Relaxed crystal structures

Fe6SiB2 (Immm), relaxed in r2SCAN:
{"group": "Immm", "cell": {"a": 6.641, "b": 6.912, "c": 7.831}, "sites": [["Fe", "8l", 0, 0.212, 0.2472], ["Fe", "8m", 0.3003, 0, 0.3233], ["Fe", "8n", 0.2893, 0.1949, 0], ["Si", "2a", 0, 0, 0], ["Si", "2c", 0.5, 0.5, 0], ["B", "4g", 0, 0.357, 0], ["B", "4j", 0.5, 0, 0.1146]]}

Fe6SiB2 (P-62m), relaxed in r2SCAN:
{"group": "P-62m", "cell": {"a": 5.892, "c": 3.055}, "sites": [["Fe", "3f", 0.278, 0, 0], ["Fe", "3g", 0.5862, 0, 0.5], ["Si", "1b", 0, 0, 0.5], ["B", "2c", "1/3", "2/3", 0]]}
